Relaxed structures from a DFT study of these cases:
- methoxo(methyl)bis(methylcyclopentadienyl)hafnium adsorbed on a full inhibitor layer of ethanol (bound by EtOH → C2H5O* + ½ H2; 6.7 per nm²) on bare W(110)
- the reaction Hf(MeCp)2Me(OMe) → C14H19HfO* + H* (by C-H scission; Hf(MeCp)2Me(OMe) = methoxo(methyl)bis(methylcyclopentadienyl)hafnium) at a full inhibitor layer of ethanol (bound by EtOH → C2H5O* + ½ H2; 6.7 per nm²) on bare W(110)
- the reaction Hf(MeCp)2Me(OMe) → Hf(MeCp)2(OMe)* + Me* (Hf(MeCp)2Me(OMe) = methoxo(methyl)bis(methylcyclopentadienyl)hafnium) at a full inhibitor layer of ethanol (bound by EtOH → C2H5O* + ½ H2; 6.7 per nm²) on bare W(110)
- the reaction [C2H5O]* + Hf(MeCp)2Me(OMe) → Me* + [C2H5O]Hf(MeCp)2(OMe) (Hf(MeCp)2Me(OMe) = methoxo(methyl)bis(methylcyclopentadienyl)hafnium) at a full inhibitor layer of ethanol (bound by EtOH → C2H5O* + ½ H2; 6.7 per nm²) on bare W(110)
- methoxo(methyl)bis(methylcyclopentadienyl)hafnium adsorbed on a full inhibitor layer of ethanol (bound by EtOH → C2H5O* + ½ H2; 6.7 per nm²), less one molecule per cell, on bare W(110)
- the reaction Hf(MeCp)2Me(OMe) → C14H19HfO* + H* (by C-H scission; Hf(MeCp)2Me(OMe) = methoxo(methyl)bis(methylcyclopentadienyl)hafnium) at a full inhibitor layer of ethanol (bound by EtOH → C2H5O* + ½ H2; 6.7 per nm²), less one molecule per cell, on bare W(110)
- the reaction Hf(MeCp)2Me(OMe) → Hf(MeCp)2(OMe)* + Me* (Hf(MeCp)2Me(OMe) = methoxo(methyl)bis(methylcyclopentadienyl)hafnium) at a full inhibitor layer of ethanol (bound by EtOH → C2H5O* + ½ H2; 6.7 per nm²), less one molecule per cell, on bare W(110)
- the reaction [C2H5O]* + Hf(MeCp)2Me(OMe) → Me* + [C2H5O]Hf(MeCp)2(OMe) (Hf(MeCp)2Me(OMe) = methoxo(methyl)bis(methylcyclopentadienyl)hafnium) at a full inhibitor layer of ethanol (bound by EtOH → C2H5O* + ½ H2; 6.7 per nm²), less one molecule per cell, on bare W(110)

They can include metastable forms and reference structures, such as a clean host or a free molecule. Learned potentials proposed many of the starting structures, and made any amorphous part.

A slab (C32H65HfO10W84), relaxed in r2SCAN+rVV10 with the first 42 atoms held:
192
Lattice="12.9382 0 0 -5.9863 11.47 0 0 0 30" pbc="T T F"
W 3.862 0.273 6
W 11.586 0.819 6
W 6.373 1.365 6
W 1.159 1.912 6
W 8.883 2.458 6
W 3.669 3.004 6
W -1.545 3.55 6
W 6.179 4.096 6
W 0.965 4.643 6
W 8.69 5.189 6
W 3.476 5.735 6
W -1.738 6.281 6
W 5.986 6.827 6
W 0.772 7.374 6
W 8.497 7.92 6
W 3.283 8.466 6
W -1.931 9.012 6
W 5.793 9.558 6
W 0.579 10.104 6
W -4.635 10.651 6
W 3.09 11.197 6
W 0 0 8.235
W 7.724 0.546 8.235
W 2.51 1.092 8.235
W 10.235 1.639 8.235
W 5.021 2.185 8.235
W -0.193 2.731 8.235
W 7.531 3.277 8.235
W 2.317 3.823 8.235
W 10.042 4.37 8.235
W 4.828 4.916 8.235
W -0.386 5.462 8.235
W 7.338 6.008 8.235
W 2.124 6.554 8.235
W -3.09 7.101 8.235
W 4.635 7.647 8.235
W -0.579 8.193 8.235
W 7.145 8.739 8.235
W 1.931 9.285 8.235
W -3.283 9.832 8.235
W 4.441 10.378 8.235
W -0.772 10.924 8.235
W 3.867 0.281 10.492
W 11.577 0.812 10.478
W 6.368 1.374 10.464
W 1.171 1.93 10.466
W 8.892 2.482 10.465
W 3.681 3.021 10.514
W -1.539 3.551 10.463
W 6.185 4.092 10.48
W 0.967 4.661 10.467
W 8.709 5.202 10.483
W 3.486 5.752 10.472
W -1.735 6.285 10.468
W 5.985 6.837 10.471
W 0.767 7.383 10.468
W 8.509 7.914 10.47
W 3.292 8.47 10.468
W -1.933 9.009 10.48
W 5.771 9.531 10.521
W 0.572 10.093 10.456
W -4.644 10.649 10.46
W 3.095 11.189 10.477
W 7.719 0.579 12.512
W 0.08 0.059 12.611
W 2.43 1.028 12.613
W -0.246 2.687 12.595
W 10.042 4.401 12.639
W 4.842 4.977 12.613
W 7.357 6.064 12.625
W 2.219 6.558 12.573
W 7.132 8.694 12.603
W 10.265 1.681 12.704
W 7.492 3.221 12.651
W 2.316 3.882 12.741
W -0.377 5.487 12.652
W -3.061 7.179 12.706
W -0.512 8.145 12.65
W 1.938 9.33 12.679
W -3.202 9.853 12.655
W 4.309 10.401 12.723
W -0.809 10.954 12.662
W 5.098 2.193 12.78
W 4.663 7.705 12.929
O 8.33 4.621 14.043
O 3.175 2.364 14.067
O 6.576 10.122 14.1
O 0.349 3.985 14.153
O 10.366 0.328 14.321
C 3.087 5.239 14.341
O 0.614 8.921 14.336
O 5.204 0.68 14.396
O -3.318 8.493 14.368
H 2.807 6.318 14.548
H 4.193 5.2 14.609
O 4.754 7.762 14.861
H 0.829 11.146 15.122
H 8.543 0.025 15.189
H 2.623 4.721 15.184
H 1.062 7.13 15.236
H -4.67 10.351 15.204
H 6.877 1.44 15.32
H -1.079 3.113 15.342
C 6.228 0.558 15.385
H -1.725 9.359 15.357
C 7.219 10.114 15.387
C 9.576 0.187 15.493
C 3.242 2.319 15.51
C -0.142 3.668 15.475
C 8.526 4.821 15.459
H -1.856 7.6 15.476
C 0.852 8.168 15.525
C -2.433 8.531 15.49
H 8.618 5.904 15.602
H 6.567 7.093 15.551
H 3.202 0.181 15.668
H 9.486 4.365 15.726
H -1.043 5.588 15.735
H 1.623 0.976 15.752
H 9.424 2.287 15.804
H 4.288 2.46 15.782
H 6.441 4.51 15.787
H 2.908 8.744 15.784
H 7.168 9.095 15.772
H 12.512 0.611 15.876
H 0.585 3.002 15.95
H 2.676 3.164 15.908
H 5.185 6.072 15.928
C 5.508 7.117 15.858
H 3.907 10.745 16.004
C 2.665 1.046 16.055
H -0.071 8.155 16.112
H 7.445 3.16 16.323
C 7.386 4.247 16.262
C -0.387 4.911 16.293
C 9.684 1.4 16.385
C 1.975 8.741 16.351
C 6.621 11.103 16.353
H 0.538 5.44 16.526
H 1.745 9.754 16.684
H 5.64 10.796 16.704
C 5.717 0.368 16.8
H 10.691 1.53 16.783
C -3.162 8.652 16.815
H -3.942 7.892 16.907
H -0.896 10.946 16.875
H -3.618 9.633 16.951
H 2.718 1.066 17.15
H 5.156 1.219 17.188
H 8.99 1.314 17.226
H -0.881 4.64 17.23
C 5.341 7.747 17.227
H 2.116 8.12 17.242
H 5.631 8.796 17.232
H -5.661 11.193 17.221
H 4.789 3.871 17.341
H 7.397 4.655 17.276
H 2.558 5.369 17.352
H 6.582 0.219 17.454
H 4.311 7.669 17.57
H -2.444 8.5 17.627
H 5.967 7.21 17.947
H 0.105 2.415 18.202
C 4.382 4.396 18.193
C 3.183 5.159 18.206
H -4.341 11.441 19.081
C 0.454 2.632 19.202
H 6.465 2.928 19.189
H -1.852 11.106 19.199
H 0.127 4.834 19.401
C 4.947 4.407 19.482
C 3.018 5.669 19.513
O 3.857 1.604 19.707
Hf 2.774 3.201 19.688
H 6.985 11.204 19.75
C 1.007 0.193 19.94
C 6.199 3.711 19.901
C 0.409 3.898 19.858
H 2.205 6.294 19.851
C 4.414 0.36 19.973
H 5.509 0.42 19.993
H 7.038 4.411 19.961
C 0.869 1.661 20.167
C 4.071 5.159 20.328
H -4.544 11.174 20.811
H 6.087 3.247 20.884
H -1.913 11.442 20.94
C 0.867 3.728 21.182
C 1.146 2.348 21.369
H 4.254 5.407 21.363
H 0.978 4.504 21.924
H 1.512 1.894 22.279

A slab (C18H45O9W84), relaxed in r2SCAN+rVV10 with the first 42 atoms held:
156
Lattice="12.9382 0 0 -5.9863 11.47 0 0 0 25" pbc="T T F"
W 3.862 0.273 6
W 11.586 0.819 6
W 6.373 1.365 6
W 1.159 1.912 6
W 8.883 2.458 6
W 3.669 3.004 6
W -1.545 3.55 6
W 6.179 4.096 6
W 0.965 4.643 6
W 8.69 5.189 6
W 3.476 5.735 6
W -1.738 6.281 6
W 5.986 6.827 6
W 0.772 7.374 6
W 8.497 7.92 6
W 3.283 8.466 6
W -1.931 9.012 6
W 5.793 9.558 6
W 0.579 10.104 6
W -4.635 10.651 6
W 3.09 11.197 6
W 0 0 8.235
W 7.724 0.546 8.235
W 2.51 1.092 8.235
W 10.235 1.639 8.235
W 5.021 2.185 8.235
W -0.193 2.731 8.235
W 7.531 3.277 8.235
W 2.317 3.823 8.235
W 10.042 4.37 8.235
W 4.828 4.916 8.235
W -0.386 5.462 8.235
W 7.338 6.008 8.235
W 2.124 6.554 8.235
W -3.09 7.101 8.235
W 4.635 7.647 8.235
W -0.579 8.193 8.235
W 7.145 8.739 8.235
W 1.931 9.285 8.235
W -3.283 9.832 8.235
W 4.441 10.378 8.235
W -0.772 10.924 8.235
W 3.864 0.278 10.498
W 11.575 0.806 10.479
W 6.364 1.378 10.467
W 1.167 1.918 10.466
W 8.891 2.479 10.467
W 3.673 3.018 10.509
W -1.54 3.55 10.469
W 6.18 4.094 10.481
W 0.966 4.652 10.463
W 8.712 5.2 10.484
W 3.489 5.762 10.472
W -1.731 6.287 10.473
W 5.992 6.842 10.457
W 0.771 7.376 10.477
W 8.513 7.913 10.469
W 3.288 8.479 10.465
W -1.932 9.008 10.485
W 5.768 9.527 10.516
W 0.569 10.091 10.455
W -4.647 10.644 10.459
W 3.095 11.19 10.478
W 7.709 0.575 12.515
W 0.073 0.044 12.615
W 2.416 1.012 12.616
W -0.254 2.677 12.6
W 10.046 4.402 12.643
W 4.857 4.955 12.585
W 7.373 6.061 12.624
W 2.173 6.534 12.56
W 7.117 8.676 12.584
W 10.274 1.67 12.699
W 7.479 3.22 12.656
W 2.361 3.893 12.684
W -0.366 5.469 12.667
W -3.053 7.168 12.707
W -0.506 8.149 12.659
W 1.941 9.351 12.669
W -3.212 9.852 12.669
W -0.815 10.963 12.664
W 5.09 2.2 12.799
W 4.327 10.378 12.752
W 4.602 7.639 12.912
O 3.137 2.414 14.025
O 8.308 4.621 14.051
O 6.436 10.091 14.056
O 0.317 3.961 14.166
O 10.324 0.337 14.326
O 0.732 8.804 14.325
O 5.136 0.689 14.411
O -3.222 8.473 14.373
O 4.621 7.645 14.847
H 1.644 7.075 15.033
H 8.469 0.147 15.165
H -4.827 10.115 15.204
H 0.647 11.049 15.245
H 6.868 1.338 15.296
H -1.528 9.188 15.325
C 6.133 0.535 15.423
H -1.265 3.429 15.357
C 1.077 7.95 15.41
C 7.05 9.908 15.354
C 9.508 0.235 15.483
C 3.093 2.554 15.465
C -0.202 3.67 15.479
C 8.466 4.811 15.476
H 6.268 6.594 15.453
C -2.355 8.49 15.511
H 4.725 5.742 15.591
H 8.469 5.894 15.643
H -1.933 7.483 15.61
H 6.94 8.85 15.613
H 1.496 1.151 15.718
H 2.5 3.448 15.682
H 9.458 4.431 15.746
C 5.21 6.724 15.731
H 3.107 0.452 15.831
H 9.526 2.338 15.816
H 4.118 2.744 15.791
H 0.302 2.773 15.844
H 0.151 7.563 15.839
H 6.394 4.416 15.899
H 3.771 10.771 15.99
H 12.418 0.359 16.06
C 2.505 1.32 16.095
H -0.619 5.68 16.076
H 2.864 8.939 16.053
H 7.461 3.041 16.171
C 7.378 4.122 16.26
C 9.701 1.426 16.389
C -0.021 4.834 16.419
C 6.489 10.803 16.425
H 1.024 5.148 16.474
C 1.881 8.686 16.452
H 5.499 10.489 16.749
C 5.592 0.536 16.839
H 10.712 1.464 16.796
C -3.089 8.862 16.784
H 1.364 9.594 16.77
H -3.432 9.897 16.769
H -3.952 8.212 16.944
H -1.107 11.194 16.996
H 5.117 1.479 17.11
H 2.471 1.427 17.183
H 8.993 1.389 17.222
C 5.094 7.166 17.177
H 7.468 4.39 17.317
H 2.015 8.048 17.328
H 5.535 8.155 17.32
H 7.155 10.774 17.292
H -0.355 4.551 17.421
H 6.432 0.38 17.523
H 4.053 7.207 17.496
H -2.411 8.748 17.634
H 5.624 6.459 17.822

A slab (C32H65HfO10W84, net moment 1 μB), relaxed in r2SCAN+rVV10 with the first 42 atoms held:
192
Lattice="12.9382 0 0 -5.9863 11.47 0 0 0 30" pbc="T T F"
W 3.862 0.273 6
W 11.586 0.819 6
W 6.373 1.365 6
W 1.159 1.912 6
W 8.883 2.458 6
W 3.669 3.004 6
W -1.545 3.55 6
W 6.179 4.096 6
W 0.965 4.643 6
W 8.69 5.189 6
W 3.476 5.735 6
W -1.738 6.281 6
W 5.986 6.827 6
W 0.772 7.374 6
W 8.497 7.92 6
W 3.283 8.466 6
W -1.931 9.012 6
W 5.793 9.558 6
W 0.579 10.104 6
W -4.635 10.651 6
W 3.09 11.197 6
W 0 0 8.235
W 7.724 0.546 8.235
W 2.51 1.092 8.235
W 10.235 1.639 8.235
W 5.021 2.185 8.235
W -0.193 2.731 8.235
W 7.531 3.277 8.235
W 2.317 3.823 8.235
W 10.042 4.37 8.235
W 4.828 4.916 8.235
W -0.386 5.462 8.235
W 7.338 6.008 8.235
W 2.124 6.554 8.235
W -3.09 7.101 8.235
W 4.635 7.647 8.235
W -0.579 8.193 8.235
W 7.145 8.739 8.235
W 1.931 9.285 8.235
W -3.283 9.832 8.235
W 4.441 10.378 8.235
W -0.772 10.924 8.235
W 3.867 0.281 10.492
W 11.576 0.811 10.478
W 6.368 1.374 10.464
W 1.171 1.93 10.466
W 8.891 2.482 10.465
W 3.681 3.021 10.515
W -1.54 3.55 10.463
W 6.185 4.092 10.481
W 0.967 4.661 10.467
W 8.709 5.203 10.483
W 3.486 5.752 10.472
W -1.735 6.285 10.468
W 5.985 6.837 10.471
W 0.767 7.383 10.468
W 8.509 7.914 10.47
W 3.292 8.47 10.468
W -1.933 9.008 10.479
W 5.771 9.531 10.521
W 0.572 10.093 10.456
W -4.644 10.649 10.459
W 3.095 11.188 10.477
W 7.719 0.579 12.512
W 0.081 0.058 12.611
W 2.43 1.028 12.612
W -0.247 2.686 12.594
W 10.042 4.4 12.639
W 4.841 4.977 12.614
W 7.357 6.064 12.625
W 2.219 6.558 12.574
W 7.132 8.694 12.603
W 10.265 1.681 12.703
W 7.491 3.221 12.651
W 2.315 3.882 12.742
W -0.377 5.486 12.651
W -3.06 7.179 12.706
W -0.512 8.145 12.65
W 1.938 9.329 12.679
W -3.202 9.853 12.655
W 4.308 10.4 12.723
W -0.809 10.954 12.662
W 5.097 2.192 12.78
W 4.663 7.705 12.929
O 8.33 4.622 14.042
O 3.174 2.362 14.068
O 6.577 10.122 14.099
O 0.351 3.984 14.152
O 10.367 0.328 14.322
C 3.086 5.239 14.342
O 0.615 8.921 14.337
O 5.203 0.679 14.396
O -3.318 8.493 14.367
H 2.806 6.318 14.548
H 4.192 5.201 14.61
O 4.755 7.763 14.861
H 0.829 11.146 15.123
H 8.543 0.027 15.187
H 2.622 4.722 15.186
H 1.06 7.13 15.237
H -4.67 10.352 15.204
H 6.875 1.441 15.322
H -1.075 3.107 15.34
C 6.227 0.558 15.386
H -1.725 9.36 15.357
C 7.219 10.114 15.387
C 9.575 0.187 15.493
C 3.243 2.319 15.51
C -0.141 3.665 15.473
C 8.526 4.822 15.459
H -1.856 7.601 15.476
C 0.852 8.168 15.526
C -2.433 8.532 15.49
H 8.618 5.904 15.602
H 6.568 7.092 15.551
H 3.202 0.182 15.671
H 9.486 4.365 15.726
H -1.048 5.583 15.732
H 1.624 0.977 15.759
H 9.427 2.287 15.804
H 4.289 2.461 15.78
H 6.441 4.508 15.786
H 2.908 8.74 15.789
H 7.169 9.095 15.772
H 12.513 0.61 15.876
H 0.589 3.002 15.948
H 2.678 3.167 15.905
H 5.184 6.072 15.929
C 5.509 7.117 15.858
H 3.904 10.744 16.003
C 2.667 1.048 16.059
H -0.072 8.157 16.112
H 7.447 3.16 16.323
C 7.386 4.247 16.261
C -0.392 4.908 16.291
C 9.683 1.4 16.385
C 1.975 8.738 16.354
C 6.62 11.102 16.352
H 0.532 5.44 16.526
H 1.746 9.753 16.686
H 5.638 10.795 16.701
C 5.716 0.367 16.801
H 10.69 1.527 16.786
C -3.162 8.653 16.815
H -3.942 7.893 16.907
H -0.898 10.945 16.876
H -3.618 9.634 16.951
H 2.724 1.066 17.154
H 5.155 1.218 17.19
H 8.987 1.315 17.225
H -0.886 4.635 17.227
C 5.344 7.747 17.228
H 2.111 8.117 17.245
H 5.637 8.796 17.233
H -5.663 11.191 17.222
H 4.785 3.874 17.348
H 7.397 4.656 17.275
H 2.555 5.374 17.368
H 6.581 0.218 17.454
H 4.312 7.673 17.569
H -2.444 8.503 17.627
H 5.967 7.209 17.948
H 0.113 2.413 18.195
C 4.385 4.404 18.199
C 3.19 5.172 18.217
H -4.349 11.441 19.084
C 0.442 2.63 19.202
H 6.471 2.937 19.195
H -1.851 11.111 19.204
H 0.114 4.83 19.387
C 4.957 4.421 19.486
C 3.033 5.685 19.523
O 3.858 1.609 19.716
Hf 2.777 3.208 19.701
C 0.396 3.897 19.849
H 6.979 11.203 19.759
C 1 0.195 19.944
C 6.21 3.724 19.904
H 2.223 6.311 19.866
C 4.415 0.364 19.979
H 5.51 0.425 20.001
H 7.05 4.423 19.955
C 0.86 1.665 20.165
C 4.094 5.184 20.327
H -4.545 11.181 20.815
H 6.102 3.266 20.889
H -1.912 11.445 20.946
C 0.844 3.732 21.176
C 1.128 2.355 21.368
H 4.274 5.422 21.365
H 0.95 4.51 21.917
H 1.493 1.904 22.28

A slab (C18H45O9W84), relaxed in r2SCAN+rVV10 with the first 42 atoms held:
156
Lattice="12.9382 0 0 -5.9863 11.47 0 0 0 25" pbc="T T F"
W 3.862 0.273 6
W 11.586 0.819 6
W 6.373 1.365 6
W 1.159 1.912 6
W 8.883 2.458 6
W 3.669 3.004 6
W -1.545 3.55 6
W 6.179 4.096 6
W 0.965 4.643 6
W 8.69 5.189 6
W 3.476 5.735 6
W -1.738 6.281 6
W 5.986 6.827 6
W 0.772 7.374 6
W 8.497 7.92 6
W 3.283 8.466 6
W -1.931 9.012 6
W 5.793 9.558 6
W 0.579 10.104 6
W -4.635 10.651 6
W 3.09 11.197 6
W 0 0 8.235
W 7.724 0.546 8.235
W 2.51 1.092 8.235
W 10.235 1.639 8.235
W 5.021 2.185 8.235
W -0.193 2.731 8.235
W 7.531 3.277 8.235
W 2.317 3.823 8.235
W 10.042 4.37 8.235
W 4.828 4.916 8.235
W -0.386 5.462 8.235
W 7.338 6.008 8.235
W 2.124 6.554 8.235
W -3.09 7.101 8.235
W 4.635 7.647 8.235
W -0.579 8.193 8.235
W 7.145 8.739 8.235
W 1.931 9.285 8.235
W -3.283 9.832 8.235
W 4.441 10.378 8.235
W -0.772 10.924 8.235
W 8.514 7.919 10.445
W -4.643 10.649 10.45
W 3.87 0.278 10.502
W 11.576 0.803 10.487
W 6.358 1.374 10.476
W 1.16 1.916 10.464
W 8.885 2.458 10.451
W 3.666 3.02 10.493
W -1.545 3.542 10.478
W 6.171 4.091 10.475
W 0.96 4.646 10.475
W 8.695 5.182 10.466
W 3.485 5.767 10.46
W -1.725 6.295 10.477
W 5.993 6.832 10.471
W 0.769 7.374 10.481
W 3.288 8.48 10.482
W -1.919 9.016 10.492
W 5.768 9.526 10.512
W 0.574 10.078 10.477
W 3.09 11.184 10.482
W 7.714 0.57 12.523
W 0.064 0.049 12.609
W 2.423 1.016 12.616
W -0.269 2.681 12.645
W 7.48 3.238 12.647
W 2.436 3.86 12.625
W 10.022 4.373 12.574
W 4.869 4.905 12.612
W 7.398 6.094 12.615
W 2.141 6.524 12.566
W -3.107 7.051 12.633
W 7.142 8.689 12.606
W -3.226 9.848 12.623
W 10.25 1.674 12.713
W -0.326 5.457 12.716
W -0.565 8.127 12.742
W 1.89 9.336 12.7
W -0.767 10.992 12.703
W 5.059 2.14 12.794
W 4.326 10.39 12.759
W 4.573 7.63 12.869
O 6.27 10.088 13.991
O 2.95 2.409 14.094
O 6.592 4.843 14.069
O -2.5 8.413 14.128
O -0.091 4 14.304
O 10.274 0.339 14.367
O 5.112 0.775 14.432
O 0.474 9.021 14.369
O 4.78 7.467 14.787
H 8.425 0.012 15.194
H 6.931 1.407 15.159
H 11.007 3.624 15.151
H 1.452 2.089 15.441
H 1.231 7.394 15.373
C 6.391 9.953 15.43
C 9.456 0.187 15.517
C 6.078 0.794 15.485
C 2.514 2.347 15.464
C -0.893 3.817 15.469
C 6.588 5.14 15.484
H -4.004 8.148 15.487
C -2.929 8.363 15.5
H 6.605 6.226 15.584
C 0.56 8.238 15.568
H 7.032 9.086 15.616
H 0.439 11.239 15.623
H 2.152 4.449 15.661
H 8.691 4.786 15.737
H 3.15 6.651 15.709
H -3.119 10.491 15.651
H -4.997 11.409 15.672
H 12.293 0.584 15.831
H -1.214 5.886 15.822
C 3.858 7.482 15.846
H -0.425 7.811 15.763
H 3.278 8.409 15.783
H 5.399 9.708 15.802
H 3.065 1.53 15.933
H 9.345 2.29 15.853
H 5.63 4.779 15.873
H -0.539 2.915 15.983
H -2.429 7.519 15.984
H 3.787 10.748 16.043
H 7.658 3.392 16.104
C 6.945 11.201 16.061
C 2.725 3.666 16.164
H 3.776 3.96 16.154
C 7.742 4.476 16.182
C -2.624 9.674 16.181
H -1.554 9.877 16.159
C 9.557 1.388 16.426
C -0.831 5.024 16.371
H 1.901 9.626 16.556
H 5.18 2.373 16.654
H 0.19 5.24 16.691
C 5.518 1.343 16.777
C 1.011 9.037 16.775
H 10.554 1.48 16.86
H 4.685 0.74 17.145
H 0.236 9.713 17.139
H 7.007 11.07 17.146
H 8.834 1.307 17.242
H 2.391 3.589 17.202
H 7.738 4.748 17.241
C 4.525 7.367 17.207
H -2.966 9.656 17.219
H -1.454 4.866 17.255
H 4.999 6.395 17.342
H 5.284 8.138 17.349
H 6.302 1.334 17.539
H 1.253 8.344 17.586
H 3.772 7.484 17.991

A slab (C32H65HfO10W84), relaxed in r2SCAN+rVV10 with the first 42 atoms held:
192
Lattice="12.9382 0 0 -5.9863 11.47 0 0 0 30" pbc="T T F"
W 3.862 0.273 6
W 11.586 0.819 6
W 6.373 1.365 6
W 1.159 1.912 6
W 8.883 2.458 6
W 3.669 3.004 6
W -1.545 3.55 6
W 6.179 4.096 6
W 0.965 4.643 6
W 8.69 5.189 6
W 3.476 5.735 6
W -1.738 6.281 6
W 5.986 6.827 6
W 0.772 7.374 6
W 8.497 7.92 6
W 3.283 8.466 6
W -1.931 9.012 6
W 5.793 9.558 6
W 0.579 10.104 6
W -4.635 10.651 6
W 3.09 11.197 6
W 0 0 8.235
W 7.724 0.546 8.235
W 2.51 1.092 8.235
W 10.235 1.639 8.235
W 5.021 2.185 8.235
W -0.193 2.731 8.235
W 7.531 3.277 8.235
W 2.317 3.823 8.235
W 10.042 4.37 8.235
W 4.828 4.916 8.235
W -0.386 5.462 8.235
W 7.338 6.008 8.235
W 2.124 6.554 8.235
W -3.09 7.101 8.235
W 4.635 7.647 8.235
W -0.579 8.193 8.235
W 7.145 8.739 8.235
W 1.931 9.285 8.235
W -3.283 9.832 8.235
W 4.441 10.378 8.235
W -0.772 10.924 8.235
W 8.504 7.92 10.449
W 3.862 0.273 10.493
W 11.575 0.806 10.488
W 6.361 1.365 10.468
W 1.157 1.917 10.477
W 8.885 2.455 10.45
W 3.666 3.01 10.496
W -1.545 3.546 10.484
W 6.172 4.088 10.466
W 0.965 4.639 10.481
W 8.7 5.191 10.466
W 3.483 5.752 10.467
W -1.728 6.283 10.465
W 5.99 6.831 10.473
W 0.766 7.368 10.478
W 3.295 8.474 10.488
W -1.93 9.008 10.476
W 5.767 9.524 10.528
W 0.575 10.077 10.461
W -4.647 10.648 10.466
W 3.088 11.175 10.474
W 7.7 0.527 12.51
W 0.037 0.067 12.61
W 10.001 4.416 12.573
W 4.855 4.852 12.624
W 7.364 6.052 12.587
W 2.14 6.494 12.569
W -0.578 8.132 12.646
W -3.26 9.883 12.606
W 2.396 1.038 12.66
W 10.235 1.651 12.71
W 5.092 2.111 12.707
W -0.299 2.715 12.657
W 7.464 3.228 12.665
W 2.444 3.838 12.677
W -0.336 5.465 12.716
W -3.113 7.089 12.659
W 7.15 8.643 12.654
W 1.904 9.313 12.693
W -0.833 10.91 12.705
W 4.3 10.392 12.752
W 4.601 7.616 12.869
H 9.183 3.089 13.697
O 6.23 10.104 13.982
O 6.636 4.798 14.076
O 2.625 2.428 14.225
O -3.863 8.617 14.176
O 4.97 0.772 14.345
O -0.243 4.062 14.329
O 0.433 9.021 14.307
O 10.195 0.346 14.386
O 4.72 7.433 14.792
H 8.272 0.019 15.05
H 10.788 3.919 15.136
H 6.583 1.486 15.405
H 0.962 2.171 15.39
H 1.042 7.37 15.375
C 6.233 9.962 15.429
C 9.268 0.248 15.46
C 5.81 0.717 15.5
C 2.035 2.342 15.52
C -1.1 3.946 15.467
C 6.892 5.161 15.451
C 0.376 8.231 15.504
C -3.404 8.87 15.516
H -2.327 9.071 15.458
H 0.32 11.216 15.499
H 7.977 5.108 15.592
H 6.562 6.196 15.568
H 3.035 6.648 15.637
H -0.639 7.831 15.583
H 8.894 2.348 15.715
H 1.99 4.47 15.723
H 3.161 8.41 15.68
H 6.827 9.074 15.655
H 5.207 9.747 15.72
C 3.737 7.481 15.797
H -5.167 11.415 15.756
H 12.118 0.577 15.915
H -0.897 2.976 15.937
H -1.19 6.018 15.942
H -3.887 9.784 15.872
H 2.459 1.462 16.012
H -3.274 6.78 16.007
H 5.089 4.244 16.1
H 3.566 10.85 16.07
C 6.769 11.186 16.117
C 9.231 1.495 16.309
H 6.521 3.222 16.306
C 2.289 3.6 16.311
C 6.144 4.242 16.375
C -0.904 5.089 16.433
C -3.694 7.699 16.424
H 3.339 3.705 16.579
H 8.171 7.551 16.559
H 10.212 1.733 16.723
H 1.644 9.564 16.651
H 4.239 0.118 16.849
C 5.007 0.892 16.767
H 4.522 1.867 16.795
H 0.131 5.174 16.765
C 0.704 9.019 16.754
H -0.086 9.73 16.999
H 8.538 1.357 17.144
H 1.706 3.577 17.232
C 4.342 7.388 17.185
H 6.813 11.014 17.197
H -1.55 4.942 17.302
H 4.859 6.438 17.322
H 8.643 3.848 17.394
H 6.247 4.571 17.412
H -3.244 7.872 17.406
H 5.054 8.196 17.368
H 5.667 0.815 17.636
H 0.802 8.326 17.594
H 3.552 7.455 17.938
H -0.141 2.501 18.011
C 9.04 4.297 18.296
H 8.784 5.32 18.571
H 10.869 0.841 18.871
C -0.269 2.15 19.025
O 9.908 3.631 18.987
H 1.811 4.053 19.338
H -2.074 6.373 19.349
C 11.669 1.247 19.472
H 2.667 2.614 19.869
H 0.405 5.645 20.038
C 0.554 2.489 20.131
C 1.825 3.273 20.1
C -1.782 5.955 20.302
Hf -1.772 3.447 20.534
C -0.474 5.549 20.656
H 8.248 5.281 20.79
C 11.853 1.045 20.854
H 2.032 3.742 21.063
H 8.601 6.977 21.111
H 9.097 1.711 21.324
C 0.028 1.817 21.263
C -2.652 5.685 21.385
C 8.817 5.957 21.435
H 11.238 0.434 21.494
C 9.541 2.573 21.837
H 8.735 3.293 22.007
C -0.525 5.029 21.974
H 0.426 1.875 22.266
C -1.866 5.105 22.414
H 0.31 4.65 22.542
H 8.438 5.839 22.45
H 9.867 2.223 22.822
H -2.241 4.776 23.372
